Relaxed point defects in InGaAsP (R3m)

Each is one defect in a periodic cell, named by the atoms that it adds and removes. Nearby atoms may have rearranged, and its site needn't be the most stable one. Unless it was free, the lattice is the bulk crystal's, which may come from another functional.

Br in place of one As atom (As11BrGa12In12P12, charge +2), relaxed in r2SCAN+rVV10:
48
Lattice="-8.1306 2.3471 -6.7053 -2.0326 -8.2149 -6.7053 -10.1633 1.1736 6.7053" pbc="T T T"
P -10.151 -5.862 -10.811
Ga -10.188 -3.505 -10.154
As -4.03 -6.994 -7.751
As -14.267 -3.466 -7.752
As -8.065 -0.002 -7.752
As -10.175 -3.497 -7.731
As -6.122 -3.543 -7.734
In -12.224 -4.674 -6.758
In -8.167 -4.722 -6.749
In -4.099 -4.675 -6.671
In -10.127 -1.155 -6.716
In -6.093 -1.226 -6.672
In -14.171 -1.144 -6.67
In -16.063 -4.836 -6.611
In -8.329 2.226 -6.593
P -12.217 -4.679 -4.193
P -8.13 -4.695 -4.192
P -10.154 -1.161 -4.171
P -12.182 2.347 -4.168
P -16.269 -4.698 -4.119
P -4.084 -4.693 -4.147
P -18.297 -1.184 -4.118
P -14.222 -1.172 -4.148
P -6.105 -1.193 -4.147
Ga -10.17 -5.872 -3.818
Ga -14.216 -5.9 -3.478
Ga -6.105 -5.888 -3.485
Ga -16.241 -2.339 -3.457
Ga -12.167 -2.329 -3.492
Ga -8.151 -2.344 -3.488
Ga -14.2 1.185 -3.494
Ga -4.073 -2.353 -3.449
Ga -6.094 1.142 -3.449
Ga -10.168 1.17 -3.443
As -12.235 -2.364 -1.055
As -8.097 -2.414 -1.05
As -14.261 1.14 -1.057
Br -10.15 -5.864 -1.041
As -4.029 -2.331 -1.023
As -6.08 1.142 -1.026
As -10.156 1.178 -1.021
In -8.127 -0.039 -0.057
In -12.193 -0.002 -0.024
In -4.028 0.014 -0.008
In -10.181 -3.285 0.095
P -12.212 -0.014 2.527
P -8.126 -0.026 2.508
Ga -10.179 -1.149 3.226

Br in place of one As atom (As11BrGa12In12P12), loosely relaxed in r2SCAN+rVV10:
48
Lattice="-8.1306 2.3471 -6.7053 -2.0326 -8.2149 -6.7053 -10.1633 1.1736 6.7053" pbc="T T T"
P -10.208 -5.85 -10.668
Ga -10.167 -3.47 -10.027
As -14.19 -3.535 -7.76
As -6.156 -3.494 -7.758
As -4.034 -7.007 -7.701
As -10.104 -3.329 -7.62
As -8.081 0.486 -7.591
In -8.154 -4.814 -6.894
In -12.116 -4.603 -6.719
In -6.295 -1.15 -6.705
In -10.056 -0.921 -6.666
In -15.934 -4.985 -6.592
P -8.083 -4.715 -4.36
P -12.201 -4.703 -4.173
P -4.071 -4.702 -4.174
P -14.231 -1.194 -4.179
P -12.199 2.319 -4.152
P -16.317 -4.686 -4.114
P -6.169 -1.228 -4.144
P -10.169 -1.141 -4.13
Ga -10.107 -5.941 -4.033
P -18.325 -1.065 -4.01
Ga -6.103 -5.896 -3.515
Ga -8.195 -2.432 -3.458
Ga -4.105 -2.361 -3.469
Ga -16.29 -2.289 -3.469
Ga -12.181 -2.34 -3.468
Ga -14.23 1.164 -3.479
Ga -14.247 -5.878 -3.427
Ga -6.156 1.113 -3.427
Ga -10.19 1.174 -3.367
Br -9.625 -6.24 -1.646
As -8.386 -2.729 -1.013
As -12.148 -2.383 -1.04
As -4.099 -2.374 -1.03
As -14.267 0.985 -1.025
As -6.155 0.979 -1.005
As -10.162 1.214 -0.948
In -8.257 -0.318 -0.15
In -6.156 -3.524 -0.011
In -14.275 -3.437 -0.041
In -12.159 -0.068 0.032
In -4.022 -0.022 0.002
In -10.499 -3.958 0.203
In -11.975 -6.423 0.275
P -8.143 -0.106 2.384
P -12.235 0.003 2.573
Ga -10.165 -1.067 3.375

Br in place of one As atom (As11BrGa12In12P12, charge -2), loosely relaxed in r2SCAN+rVV10:
48
Lattice="-8.1306 2.3471 -6.7053 -2.0326 -8.2149 -6.7053 -10.1633 1.1736 6.7053" pbc="T T T"
P -10.149 -5.856 -10.527
Ga -10.168 -3.444 -10.039
As -14.672 -3.597 -7.762
As -6.144 -3.527 -7.748
As -3.654 -7.221 -7.577
As -10.32 -3.355 -7.625
As -8.092 0.471 -7.553
In -8.254 -4.741 -7.003
In -12.5 -4.568 -6.861
In -4.149 -4.8 -6.757
In -6.228 -1.162 -6.751
In -10.066 -0.964 -6.7
In -16.768 -4.861 -6.494
In -19.538 -4.206 -6.178
P -8.053 -4.638 -4.482
Ga -10.128 -5.838 -4.277
P -12.26 -4.653 -4.347
P -4.088 -4.701 -4.164
P -14.218 -1.165 -4.225
P -6.119 -1.181 -4.156
P -10.158 -1.125 -4.147
P -12.157 2.334 -4.148
P -16.155 -4.712 -3.983
P -18.261 -1.039 -3.947
Ga -6.166 -5.861 -3.5
Ga -8.165 -2.393 -3.477
Ga -12.176 -2.34 -3.497
Ga -4.076 -2.347 -3.461
Ga -14.208 1.185 -3.486
Ga -16.218 -2.313 -3.449
Ga -14.134 -5.881 -3.315
Ga -6.036 1.142 -3.335
Ga -10.174 1.171 -3.343
Br -10.04 -5.656 -1.951
As -8.446 -2.631 -1.025
As -4.137 -2.381 -1.017
As -12.282 -2.32 -1.044
As -14.249 1.123 -1.037
As -6.017 0.992 -0.918
As -10.13 1.204 -0.932
In -6.234 -3.57 -0.07
In -8.153 -0.265 -0.132
In -12.19 0.012 0.027
In -3.833 -0.014 0.005
In -10.608 -3.809 0.273
P -8.119 -0.05 2.392
P -12.193 0.004 2.584
Ga -10.125 -1.053 3.417

Br in place of one As atom (As11BrGa12In12P12, charge -4), loosely relaxed in r2SCAN+rVV10:
48
Lattice="-8.1306 2.3471 -6.7053 -2.0326 -8.2149 -6.7053 -10.1633 1.1736 6.7053" pbc="T T T"
P -10.172 -5.867 -10.623
Ga -10.111 -3.486 -10.065
As -14.594 -3.622 -7.736
As -6.195 -3.591 -7.737
As -3.71 -7.196 -7.558
As -10.286 -3.379 -7.638
As -8.081 0.379 -7.572
In -8.322 -4.816 -6.806
In -4.131 -4.754 -6.737
In -12.449 -4.563 -6.747
In -6.193 -1.222 -6.741
In -10.07 -1.002 -6.665
In -16.762 -4.85 -6.545
In -19.537 -4.251 -6.321
Ga -10.127 -5.849 -4.669
P -7.808 -4.51 -4.365
P -12.388 -4.627 -4.235
P -14.18 -1.146 -4.212
P -6.057 -1.102 -4.155
P -3.985 -4.694 -4.148
P -10.131 -1.151 -4.111
P -12.177 2.37 -4.113
P -16.182 -4.689 -3.993
P -18.251 -1.116 -4.01
Ga -6.05 -5.773 -3.459
Ga -12.21 -2.356 -3.473
Ga -8.023 -2.35 -3.477
Ga -4.037 -2.328 -3.462
Ga -14.258 1.172 -3.486
Ga -16.187 -2.303 -3.439
Ga -10.185 1.174 -3.351
Ga -6.047 1.204 -3.362
Ga -14.205 -5.824 -3.283
Br -9.958 -5.83 -2.179
As -8.392 -2.657 -1.058
As -4.12 -2.374 -1.003
As -12.252 -2.297 -1.015
As -14.234 1.092 -1.024
As -6.065 0.978 -0.936
As -10.093 1.219 -0.928
In -6.202 -3.591 -0.052
In -8.176 -0.326 -0.072
In -3.888 0.006 0.037
In -10.538 -3.901 0.127
In -12.152 0.041 0.059
P -8.183 -0.216 2.432
P -12.164 0.021 2.616
Ga -10.118 -1.18 3.404

Br in place of one As atom (As11BrGa12In12P12, charge -3, atomic moments summing to 0.5 μB), loosely relaxed in r2SCAN+rVV10:
48
Lattice="-8.1306 2.3471 -6.7053 -2.0326 -8.2149 -6.7053 -10.1633 1.1736 6.7053" pbc="T T T"
P -10.159 -5.863 -10.575
Ga -10.135 -3.466 -10.05
As -14.634 -3.617 -7.746
As -6.143 -3.556 -7.747
As -3.681 -7.209 -7.566
As -10.292 -3.371 -7.626
As -8.077 0.41 -7.573
In -8.257 -4.773 -6.928
In -12.468 -4.564 -6.806
In -4.119 -4.774 -6.743
In -6.2 -1.195 -6.743
In -10.063 -0.984 -6.681
In -16.763 -4.871 -6.493
In -19.545 -4.255 -6.256
Ga -10.113 -5.842 -4.477
P -7.941 -4.588 -4.434
P -12.309 -4.636 -4.292
P -4.033 -4.696 -4.152
P -14.193 -1.155 -4.217
P -6.084 -1.146 -4.154
P -10.139 -1.138 -4.13
P -12.16 2.354 -4.129
P -16.153 -4.703 -3.974
P -18.251 -1.083 -3.987
Ga -6.109 -5.816 -3.479
Ga -8.092 -2.383 -3.489
Ga -12.186 -2.343 -3.48
Ga -4.048 -2.337 -3.462
Ga -14.226 1.182 -3.486
Ga -16.196 -2.308 -3.45
Ga -14.149 -5.851 -3.3
Ga -10.174 1.174 -3.342
Ga -6.036 1.173 -3.349
Br -9.976 -5.812 -2.071
As -8.408 -2.672 -1.054
As -4.121 -2.378 -1.01
As -12.245 -2.313 -1.026
As -14.234 1.104 -1.03
As -6.046 0.977 -0.924
As -10.101 1.21 -0.926
In -6.203 -3.59 -0.06
In -8.168 -0.321 -0.112
In -12.164 0.024 0.04
In -3.86 -0.002 0.023
In -10.556 -3.888 0.188
P -8.144 -0.137 2.398
P -12.17 0.016 2.598
Ga -10.113 -1.119 3.396

Br in place of one As atom (As11BrGa12In12P12, charge -1, atomic moments summing to 0.5 μB), loosely relaxed in r2SCAN+rVV10:
48
Lattice="-8.1306 2.3471 -6.7053 -2.0326 -8.2149 -6.7053 -10.1633 1.1736 6.7053" pbc="T T T"
P -10.17 -5.858 -10.547
Ga -10.198 -3.455 -10.031
As -6.146 -3.531 -7.751
As -14.615 -3.552 -7.749
As -3.682 -7.167 -7.592
As -10.305 -3.348 -7.623
As -8.061 0.416 -7.588
In -8.253 -4.748 -6.994
In -12.464 -4.575 -6.853
In -4.146 -4.763 -6.735
In -6.205 -1.184 -6.734
In -10.054 -0.96 -6.678
In -16.68 -4.787 -6.504
In -19.638 -4.278 -6.239
P -8.075 -4.649 -4.47
Ga -10.149 -5.84 -4.268
P -12.265 -4.642 -4.334
P -4.106 -4.697 -4.152
P -14.228 -1.163 -4.191
P -6.131 -1.186 -4.149
P -10.167 -1.13 -4.134
P -12.174 2.34 -4.135
P -16.199 -4.718 -3.98
P -18.299 -1.084 -3.974
Ga -6.178 -5.859 -3.498
Ga -8.173 -2.401 -3.492
Ga -16.24 -2.321 -3.45
Ga -12.183 -2.338 -3.477
Ga -4.087 -2.345 -3.46
Ga -14.228 1.197 -3.476
Ga -14.141 -5.883 -3.344
Ga -6.067 1.135 -3.327
Ga -10.188 1.173 -3.343
Br -10.066 -5.757 -1.926
As -8.363 -2.623 -1.037
As -4.097 -2.354 -1.017
As -12.251 -2.345 -1.021
As -14.269 1.157 -1.021
As -6.021 0.992 -0.918
As -10.136 1.202 -0.936
In -8.16 -0.251 -0.138
In -6.163 -3.539 -0.036
In -12.202 0.015 0.022
In -3.833 0.002 0.027
In -10.464 -3.783 0.209
P -8.133 -0.055 2.382
P -12.209 0.007 2.576
Ga -10.147 -1.065 3.367

Br in place of one As atom (As11BrGa12In12P12, charge +1, atomic moments summing to 0.5 μB), loosely relaxed in r2SCAN+rVV10:
48
Lattice="-8.1306 2.3471 -6.7053 -2.0326 -8.2149 -6.7053 -10.1633 1.1736 6.7053" pbc="T T T"
P -10.162 -5.854 -10.688
Ga -10.172 -3.49 -10.05
As -14.224 -3.519 -7.763
As -6.182 -3.499 -7.756
As -4.063 -6.974 -7.737
As -10.134 -3.38 -7.642
As -8.092 0.351 -7.639
In -8.172 -4.798 -6.833
In -12.158 -4.622 -6.731
In -4.159 -4.616 -6.709
In -6.247 -1.166 -6.693
In -10.084 -0.993 -6.683
In -15.967 -4.962 -6.613
P -8.088 -4.718 -4.29
P -12.189 -4.711 -4.184
P -4.069 -4.711 -4.162
P -14.227 -1.203 -4.184
P -12.178 2.313 -4.155
P -16.286 -4.714 -4.127
P -10.16 -1.153 -4.145
P -6.143 -1.226 -4.144
P -18.31 -1.135 -4.028
Ga -10.109 -5.928 -3.948
Ga -14.217 -5.9 -3.463
Ga -6.094 -5.908 -3.505
Ga -8.179 -2.403 -3.458
Ga -4.09 -2.366 -3.469
Ga -16.257 -2.338 -3.468
Ga -12.173 -2.348 -3.507
Ga -14.203 1.149 -3.485
Ga -6.108 1.104 -3.426
Ga -10.172 1.161 -3.392
Br -9.835 -6.068 -1.413
As -12.235 -2.383 -1.072
As -8.324 -2.601 -1.014
As -4.09 -2.376 -1.037
As -14.261 1.012 -1.041
As -6.106 1.023 -1.005
As -10.142 1.207 -0.973
In -8.19 -0.213 -0.101
In -6.148 -3.517 -0.011
In -12.146 -0.054 0.007
In -4.007 -0.04 0.007
In -12.15 -6.634 0.228
In -10.432 -3.711 0.164
P -8.118 -0.085 2.449
P -12.216 -0.018 2.549
Ga -10.164 -1.104 3.326

Br in place of one As atom (As11BrGa12In12P12, charge +2), relaxed in HSE06:
48
Lattice="-8.1306 2.3471 -6.7053 -2.0326 -8.2149 -6.7053 -10.1633 1.1736 6.7053" pbc="T T T"
P -10.152 -5.86 -10.813
Ga -10.19 -3.503 -10.156
As -14.262 -3.461 -7.752
As -4.034 -6.989 -7.745
As -10.173 -3.499 -7.729
As -6.111 -3.535 -7.738
As -8.065 -0.005 -7.746
In -12.222 -4.674 -6.756
In -8.155 -4.713 -6.75
In -4.095 -4.672 -6.667
In -10.135 -1.156 -6.721
In -6.09 -1.22 -6.668
In -14.177 -1.147 -6.664
In -16.063 -4.83 -6.613
In -8.329 2.229 -6.591
P -12.212 -4.685 -4.193
P -8.127 -4.693 -4.192
P -10.159 -1.161 -4.181
P -12.176 2.338 -4.183
P -16.27 -4.701 -4.123
P -4.09 -4.698 -4.143
P -18.296 -1.184 -4.123
P -14.218 -1.165 -4.141
P -6.108 -1.198 -4.145
Ga -10.164 -5.872 -3.821
Ga -14.214 -5.899 -3.476
Ga -6.107 -5.899 -3.488
Ga -4.071 -2.354 -3.455
Ga -16.236 -2.339 -3.464
Ga -12.167 -2.332 -3.495
Ga -8.157 -2.342 -3.486
Ga -6.097 1.138 -3.454
Ga -14.198 1.192 -3.494
Ga -10.166 1.167 -3.44
As -12.235 -2.368 -1.055
As -14.264 1.142 -1.053
Br -10.15 -5.864 -1.025
As -8.094 -2.411 -1.045
As -4.039 -2.337 -1.027
As -6.082 1.149 -1.027
As -10.159 1.173 -1.012
In -8.124 -0.038 -0.052
In -12.199 -0.006 -0.024
In -4.034 0.009 -0.016
In -10.176 -3.287 0.094
P -12.212 -0.009 2.521
P -8.132 -0.027 2.512
Ga -10.185 -1.151 3.228

Br in place of one As atom (As11BrGa12In12P12), relaxed in HSE06:
48
Lattice="-8.1306 2.3471 -6.7053 -2.0326 -8.2149 -6.7053 -10.1633 1.1736 6.7053" pbc="T T T"
P -10.215 -5.849 -10.675
Ga -10.167 -3.472 -10.035
As -14.199 -3.521 -7.759
As -6.139 -3.475 -7.757
As -4.023 -7.022 -7.699
As -10.115 -3.339 -7.622
As -8.083 0.499 -7.591
In -8.142 -4.791 -6.884
In -12.128 -4.618 -6.722
In -6.291 -1.129 -6.707
In -10.047 -0.93 -6.675
In -15.94 -4.972 -6.593
P -8.086 -4.703 -4.35
P -12.196 -4.708 -4.177
P -4.075 -4.704 -4.174
P -14.234 -1.185 -4.176
P -6.16 -1.223 -4.151
P -12.192 2.316 -4.164
P -16.318 -4.691 -4.122
P -10.167 -1.155 -4.14
Ga -10.102 -5.943 -4.021
P -18.324 -1.072 -4.02
Ga -6.108 -5.899 -3.518
Ga -4.104 -2.363 -3.459
Ga -16.289 -2.292 -3.474
Ga -12.184 -2.341 -3.472
Ga -14.229 1.172 -3.478
Ga -14.246 -5.88 -3.428
Ga -8.187 -2.423 -3.442
Ga -6.162 1.117 -3.43
Ga -10.186 1.163 -3.373
Br -9.614 -6.236 -1.642
As -8.406 -2.74 -0.999
As -12.148 -2.384 -1.039
As -4.093 -2.377 -1.017
As -14.268 0.995 -1.018
As -6.161 0.997 -1.004
As -10.158 1.197 -0.949
In -8.246 -0.323 -0.148
In -14.266 -3.451 -0.039
In -6.168 -3.517 -0.01
In -12.163 -0.069 0.034
In -4.027 -0.02 -0.005
In -10.513 -3.966 0.206
In -11.974 -6.426 0.272
P -8.15 -0.106 2.386
P -12.232 -0.001 2.575
Ga -10.167 -1.079 3.38

Br in place of one As atom (As11BrGa12In12P12, charge +1, atomic moments summing to 0.5 μB), relaxed in HSE06:
48
Lattice="-8.1306 2.3471 -6.7053 -2.0326 -8.2149 -6.7053 -10.1633 1.1736 6.7053" pbc="T T T"
P -10.173 -5.874 -10.812
Ga -10.18 -3.518 -10.15
As -4.053 -7.002 -7.73
As -14.258 -3.483 -7.744
As -10.177 -3.511 -7.719
As -6.118 -3.54 -7.738
As -8.085 -0.016 -7.732
In -12.227 -4.682 -6.72
In -8.162 -4.719 -6.72
In -4.094 -4.671 -6.673
In -14.186 -1.154 -6.683
In -10.142 -1.17 -6.699
In -6.088 -1.221 -6.674
In -16.087 -4.818 -6.609
In -8.319 2.233 -6.599
Ga -10.153 -5.864 -4.287
P -12.266 -4.676 -4.171
P -8.06 -4.657 -4.183
P -14.205 -1.16 -4.16
P -10.149 -1.179 -4.156
P -12.19 2.357 -4.155
P -16.282 -4.689 -4.115
P -4.056 -4.69 -4.148
P -18.295 -1.195 -4.115
P -6.088 -1.172 -4.15
Ga -14.24 -5.871 -3.464
Ga -6.077 -5.855 -3.479
Ga -16.219 -2.325 -3.463
Ga -12.18 -2.344 -3.491
Ga -8.106 -2.341 -3.481
Ga -14.216 1.185 -3.489
Ga -4.059 -2.345 -3.447
Ga -10.185 1.157 -3.444
Ga -6.105 1.154 -3.447
Br -10.16 -5.87 -0.972
As -12.23 -2.352 -1.043
As -8.109 -2.402 -1.041
As -4.036 -2.334 -1.014
As -14.25 1.144 -1.042
As -6.092 1.148 -1.015
As -10.153 1.175 -1.017
In -12.181 0.008 0
In -8.132 -0.043 -0.021
In -4.048 0.01 0.009
In -10.182 -3.314 0.096
P -8.147 -0.073 2.529
P -12.2 -0.004 2.547
Ga -10.17 -1.181 3.24

Br in place of one As atom (As11BrGa12In12P12, charge -2), relaxed in HSE06:
48
Lattice="-8.1306 2.3471 -6.7053 -2.0326 -8.2149 -6.7053 -10.1633 1.1736 6.7053" pbc="T T T"
P -10.158 -5.857 -10.535
Ga -10.167 -3.448 -10.045
As -14.679 -3.596 -7.745
As -6.118 -3.513 -7.737
As -3.653 -7.209 -7.563
As -10.314 -3.365 -7.629
As -8.083 0.467 -7.548
In -8.229 -4.728 -6.995
In -12.492 -4.57 -6.861
In -4.122 -4.794 -6.752
In -6.216 -1.145 -6.747
In -10.065 -0.968 -6.712
In -16.783 -4.857 -6.486
In -19.544 -4.209 -6.193
P -8.054 -4.637 -4.477
Ga -10.127 -5.84 -4.271
P -12.258 -4.658 -4.348
P -4.091 -4.703 -4.164
P -14.229 -1.161 -4.223
P -6.119 -1.179 -4.158
P -10.16 -1.138 -4.16
P -12.161 2.34 -4.162
P -16.158 -4.718 -3.989
P -18.261 -1.049 -3.954
Ga -6.168 -5.861 -3.484
Ga -8.164 -2.392 -3.465
Ga -12.186 -2.339 -3.499
Ga -4.074 -2.347 -3.465
Ga -14.213 1.191 -3.488
Ga -16.222 -2.322 -3.445
Ga -10.178 1.166 -3.355
Ga -14.139 -5.872 -3.3
Ga -6.042 1.149 -3.344
Br -10.033 -5.666 -1.959
As -8.446 -2.642 -1.013
As -4.134 -2.381 -1.017
As -12.265 -2.322 -1.042
As -14.248 1.134 -1.035
As -6.031 1.001 -0.925
As -10.134 1.201 -0.937
In -6.233 -3.572 -0.069
In -8.16 -0.264 -0.133
In -12.196 0.01 0.024
In -3.84 -0.009 -0.008
In -10.599 -3.825 0.272
P -8.135 -0.051 2.39
P -12.19 0.017 2.583
Ga -10.135 -1.068 3.424

Br in place of one As atom (As11BrGa12In12P12, charge -4), loosely relaxed in HSE06:
48
Lattice="-8.1306 2.3471 -6.7053 -2.0326 -8.2149 -6.7053 -10.1633 1.1736 6.7053" pbc="T T T"
P -10.179 -5.869 -10.636
Ga -10.108 -3.49 -10.067
As -14.613 -3.625 -7.731
As -6.174 -3.578 -7.728
As -3.706 -7.19 -7.55
As -10.284 -3.392 -7.636
As -8.074 0.38 -7.567
In -8.301 -4.802 -6.793
In -4.115 -4.757 -6.737
In -12.449 -4.571 -6.745
In -6.186 -1.203 -6.741
In -10.065 -1.007 -6.672
In -16.781 -4.833 -6.549
In -19.54 -4.253 -6.342
Ga -10.129 -5.851 -4.688
P -7.793 -4.499 -4.352
P -3.978 -4.694 -4.153
P -12.403 -4.633 -4.233
P -14.181 -1.14 -4.224
P -6.052 -1.096 -4.158
P -10.132 -1.168 -4.118
P -12.178 2.374 -4.119
P -16.197 -4.686 -4.003
P -18.251 -1.131 -4.02
Ga -12.221 -2.361 -3.476
Ga -8.015 -2.346 -3.459
Ga -4.035 -2.329 -3.459
Ga -14.26 1.17 -3.481
Ga -6.045 -5.77 -3.448
Ga -16.182 -2.303 -3.434
Ga -10.187 1.164 -3.361
Ga -6.052 1.208 -3.364
Ga -14.222 -5.816 -3.274
Br -9.949 -5.814 -2.206
As -8.403 -2.662 -1.042
As -4.113 -2.371 -0.996
As -12.24 -2.305 -1.014
As -14.231 1.108 -1.016
As -6.068 0.988 -0.935
As -10.101 1.213 -0.931
In -6.205 -3.595 -0.061
In -8.176 -0.314 -0.063
In -3.884 0.01 0.032
In -10.539 -3.922 0.131
In -12.16 0.03 0.057
P -8.192 -0.226 2.445
P -12.161 0.027 2.62
Ga -10.123 -1.199 3.412

Br in place of one As atom (As11BrGa12In12P12, charge -3, atomic moments summing to 0.5 μB), relaxed in HSE06:
48
Lattice="-8.1306 2.3471 -6.7053 -2.0326 -8.2149 -6.7053 -10.1633 1.1736 6.7053" pbc="T T T"
P -10.164 -5.861 -10.584
Ga -10.132 -3.467 -10.056
As -14.636 -3.621 -7.734
As -6.116 -3.541 -7.74
As -3.675 -7.204 -7.553
As -10.285 -3.386 -7.628
As -8.072 0.413 -7.564
In -8.227 -4.758 -6.916
In -12.46 -4.575 -6.801
In -4.096 -4.779 -6.742
In -6.19 -1.172 -6.744
In -10.06 -0.991 -6.69
In -16.775 -4.854 -6.498
In -19.543 -4.252 -6.269
Ga -10.119 -5.845 -4.485
P -7.941 -4.583 -4.421
P -12.326 -4.648 -4.286
P -4.032 -4.699 -4.155
P -14.193 -1.149 -4.228
P -6.081 -1.143 -4.16
P -10.138 -1.153 -4.136
P -12.166 2.358 -4.138
P -16.167 -4.703 -3.983
P -18.249 -1.095 -3.995
Ga -6.11 -5.813 -3.467
Ga -8.084 -2.382 -3.47
Ga -12.194 -2.35 -3.486
Ga -4.048 -2.339 -3.461
Ga -14.233 1.182 -3.488
Ga -16.192 -2.309 -3.449
Ga -10.176 1.168 -3.357
Ga -6.043 1.175 -3.351
Ga -14.17 -5.847 -3.283
Br -9.982 -5.808 -2.089
As -8.417 -2.672 -1.036
As -4.116 -2.374 -1.005
As -12.231 -2.32 -1.028
As -14.228 1.121 -1.026
As -6.052 0.99 -0.925
As -10.108 1.204 -0.934
In -6.207 -3.592 -0.068
In -8.17 -0.308 -0.108
In -12.169 0.017 0.038
In -3.86 0.003 0.014
In -10.553 -3.904 0.19
P -8.16 -0.145 2.403
P -12.167 0.02 2.6
Ga -10.119 -1.138 3.408

Br in place of one As atom (As11BrGa12In12P12, charge -1, atomic moments summing to 0.5 μB), relaxed in HSE06:
48
Lattice="-8.1306 2.3471 -6.7053 -2.0326 -8.2149 -6.7053 -10.1633 1.1736 6.7053" pbc="T T T"
P -10.177 -5.858 -10.552
Ga -10.199 -3.457 -10.039
As -14.631 -3.55 -7.742
As -6.119 -3.518 -7.745
As -3.681 -7.158 -7.588
As -10.298 -3.359 -7.628
As -8.055 0.411 -7.588
In -8.227 -4.732 -6.981
In -12.464 -4.573 -6.856
In -4.122 -4.761 -6.733
In -6.195 -1.167 -6.733
In -10.057 -0.967 -6.69
In -16.679 -4.781 -6.494
In -19.652 -4.29 -6.251
P -8.075 -4.643 -4.461
P -12.262 -4.654 -4.338
Ga -10.143 -5.84 -4.249
P -4.111 -4.699 -4.154
P -14.229 -1.152 -4.19
P -6.131 -1.189 -4.155
P -10.171 -1.138 -4.147
P -12.174 2.343 -4.149
P -16.209 -4.721 -3.981
P -18.297 -1.094 -3.977
Ga -6.182 -5.861 -3.488
Ga -8.174 -2.395 -3.482
Ga -12.188 -2.342 -3.482
Ga -4.088 -2.347 -3.457
Ga -14.23 1.206 -3.476
Ga -16.236 -2.322 -3.45
Ga -10.191 1.169 -3.352
Ga -14.149 -5.878 -3.338
Ga -6.076 1.134 -3.335
Br -10.047 -5.754 -1.917
As -8.366 -2.643 -1.028
As -4.097 -2.353 -1.011
As -12.237 -2.35 -1.022
As -14.266 1.17 -1.017
As -6.032 1.003 -0.924
As -10.146 1.201 -0.938
In -8.168 -0.253 -0.143
In -6.166 -3.546 -0.035
In -12.21 0.01 0.021
In -3.84 0.008 0.015
In -10.461 -3.791 0.217
P -8.143 -0.053 2.377
P -12.208 0.011 2.577
Ga -10.151 -1.076 3.368
